Relaxed point defects in Zr2AlC (P63/mmc)

Each is one defect in a periodic cell, named by the atoms that it adds and removes. Nearby atoms may have rearranged, and its site needn't be the most stable one. Unless it was free, the lattice is the bulk crystal's, which may come from another functional.

Cl in place of one C atom (Al18C17ClZr36), relaxed in r2SCAN:
72
Lattice="-9.9555 0 0 4.9778 -8.6218 0 0 0 14.5832" pbc="T T T"
Cl -4.974 -8.62 0.001
C -1.66 -8.619 0.001
C 1.669 -8.62 0.001
C -6.63 -5.75 0.002
C -3.317 -5.75 0.001
C -8.295 -2.867 0.002
C -4.974 -2.872 0.02
C -1.652 -2.867 0.001
Zr 0.004 -7.659 1.263
Zr -4.973 -4.775 1.277
Zr -1.653 -4.789 1.263
Zr 1.661 -4.789 1.263
Zr -6.622 -1.92 1.277
Zr -3.326 -1.92 1.277
Zr -3.196 -7.593 1.357
Zr 3.204 -7.593 1.357
Zr 0.004 -2.051 1.357
Al -6.644 -3.836 3.646
Al -3.304 -3.838 3.646
Al -4.975 -0.942 3.646
Al -4.97 -6.687 3.655
Al -1.613 -6.679 3.666
Al 1.619 -6.681 3.666
Al 0.002 -3.88 3.666
Al -8.276 -0.961 3.655
Al -1.674 -0.967 3.655
Zr -3.317 -7.663 6.015
Zr 0.003 -7.662 6.034
Zr 3.323 -7.663 6.015
Zr -4.975 -4.791 6.027
Zr -1.656 -4.788 6.034
Zr 1.662 -4.788 6.033
Zr -6.636 -1.913 6.027
Zr -3.313 -1.913 6.027
Zr 0.003 -1.913 6.015
C -4.975 -8.62 7.292
C -1.661 -8.62 7.293
C 1.667 -8.62 7.293
C -6.632 -5.75 7.292
C -3.318 -5.75 7.293
C 0.003 -5.746 7.3
C -8.296 -2.869 7.292
C -4.975 -2.872 7.286
C -1.654 -2.868 7.293
Zr -4.975 -6.706 8.571
Zr -1.659 -6.705 8.558
Zr 1.664 -6.705 8.558
Zr -6.634 -3.83 8.551
Zr -3.316 -3.83 8.552
Zr 0.003 -3.828 8.558
Zr -8.295 -0.956 8.571
Zr -4.975 -0.957 8.552
Zr -1.655 -0.956 8.571
Al -3.301 -7.654 10.931
Al 0.004 -7.675 10.939
Al 3.306 -7.649 10.93
Al -1.667 -4.781 10.939
Al 1.675 -4.781 10.939
Al -4.976 -4.738 10.92
Al -6.591 -1.94 10.92
Al -3.358 -1.939 10.92
Al 0.006 -1.934 10.93
Zr -4.974 -6.567 13.228
Zr -8.174 -1.024 13.228
Zr -1.773 -1.024 13.228
Zr -1.644 -6.697 13.309
Zr 1.653 -6.697 13.309
Zr -6.631 -3.828 13.323
Zr -3.317 -3.828 13.323
Zr 0.004 -3.842 13.309
Zr -4.974 -0.958 13.323
C 0.004 -5.746 14.565
